Relaxed point defects in LiScGeO4 (P4122)

Each is one defect in a periodic cell, named by the atoms that it adds and removes. Nearby atoms may have rearranged, and its site needn't be the most stable one. Unless it was free, the lattice is the bulk crystal's, which may come from another functional.

One O vacancy (Ge16Li16O63Sc16), relaxed in r2SCAN:
111
Lattice="5.9424 5.9424 -8.323 5.9424 -5.9424 -8.323 -5.9424 -5.9424 -8.323" pbc="T T T"
Ge 7.257 -4.372 -21.962
Sc 2.97 -7.282 -20.8
O 4.419 -5.847 -20.827
Ge 4.412 -4.426 -19.782
O 5.841 -4.433 -18.765
Sc 7.265 -2.975 -18.755
O 2.953 -7.476 -18.728
O 2.952 -4.41 -18.745
O 2.946 -1.532 -18.735
O 5.842 -1.512 -18.703
O 8.9 -1.523 -18.719
Ge 4.417 -7.463 -17.688
Ge 4.409 -1.525 -17.69
O 4.421 -6.019 -16.684
Li 5.931 -4.719 -16.658
Sc 2.958 -4.617 -16.656
O 1.514 -2.969 -16.655
O 4.394 -2.987 -16.658
O 4.41 -0.088 -16.682
O 10.349 -0.077 -16.683
O 1.494 -8.941 -16.645
O 1.496 -6.032 -16.624
O 7.472 -2.99 -16.644
O 1.448 -0.052 -16.607
O 7.437 -0.087 -16.625
Ge 1.519 -7.474 -15.616
Ge 1.484 -1.507 -15.614
Ge 7.447 -1.531 -15.617
Li 10.378 -0.149 -14.674
Sc -1.389 -8.874 -14.591
O 0.067 -7.491 -14.611
O 2.973 -7.468 -14.582
Li -1.199 -5.939 -14.559
Li 4.714 -5.948 -14.573
O 0.083 -4.438 -14.551
O 2.974 -4.407 -14.578
Sc -1.328 -2.997 -14.562
Sc 4.597 -2.962 -14.572
O 0.031 -1.476 -14.612
O 2.949 -1.531 -14.589
O 6.013 -1.507 -14.602
O 8.918 -1.53 -14.577
Li 4.715 0.023 -14.567
O 6.012 -4.427 -14.545
Ge 1.522 -4.418 -13.533
Ge 7.453 -4.422 -13.541
Ge 7.471 1.51 -13.539
O -1.528 -8.918 -12.521
Sc 2.95 -7.284 -12.489
Li 0.021 -7.204 -12.484
O -1.51 -5.87 -12.462
O 1.497 -5.852 -12.523
O 4.425 -5.857 -12.48
O -1.55 -2.977 -12.487
O 7.473 -2.964 -12.498
O 1.519 -2.948 -12.512
O 4.399 -2.946 -12.501
Sc 2.937 -1.26 -12.515
Li 5.927 -1.225 -12.496
Li 0.013 -1.138 -12.55
O 1.514 0.122 -12.515
O 4.451 0.086 -12.468
O 7.456 0.073 -12.527
O 1.555 -8.844 -12.443
Ge 4.407 -4.413 -11.487
Ge 4.405 1.526 -11.465
Ge -1.534 -4.432 -11.441
O 5.855 -4.436 -10.478
Li 1.199 0.024 -10.458
Li 1.183 -5.945 -10.432
O -2.996 -4.422 -10.409
O -0.089 -4.428 -10.438
O 2.956 -4.399 -10.43
Sc 1.31 -2.951 -10.443
Sc 7.274 -2.977 -10.414
O -0.096 -1.498 -10.389
O 2.962 -1.537 -10.414
O 5.862 -1.519 -10.383
Li 7.137 -0.001 -10.42
O 2.963 1.531 -10.405
O 5.846 1.509 -10.443
Sc 7.248 2.967 -10.415
O 5.86 4.445 -10.372
Ge 4.418 -1.531 -9.382
Ge 4.413 4.412 -9.372
Li 5.857 -4.785 -8.583
Sc 2.928 -4.612 -8.368
O 4.425 -0.105 -8.351
Li -0.03 -4.732 -8.347
Sc -2.993 -4.617 -8.282
O -1.545 -2.98 -8.336
O 1.535 -2.977 -8.342
O 4.426 -3.012 -8.334
O 1.502 -0.083 -8.297
Li 5.928 1.204 -8.342
Sc 2.964 1.319 -8.337
O 4.406 2.959 -8.325
Ge 1.496 -1.525 -7.298
O 3.011 -4.436 -6.264
O 2.984 -1.565 -6.263
O 0.075 -1.515 -6.278
O -2.936 -4.401 -6.247
O 0.101 -4.429 -6.233
Sc -1.358 -2.997 -6.239
O 2.978 1.523 -6.247
O 1.552 -2.974 -4.179
O -1.512 -2.943 -4.156
Sc 2.968 -1.324 -4.157
Li -0.022 -1.212 -4.18
O 1.51 0.074 -4.213
Li 1.256 0.002 -2.124
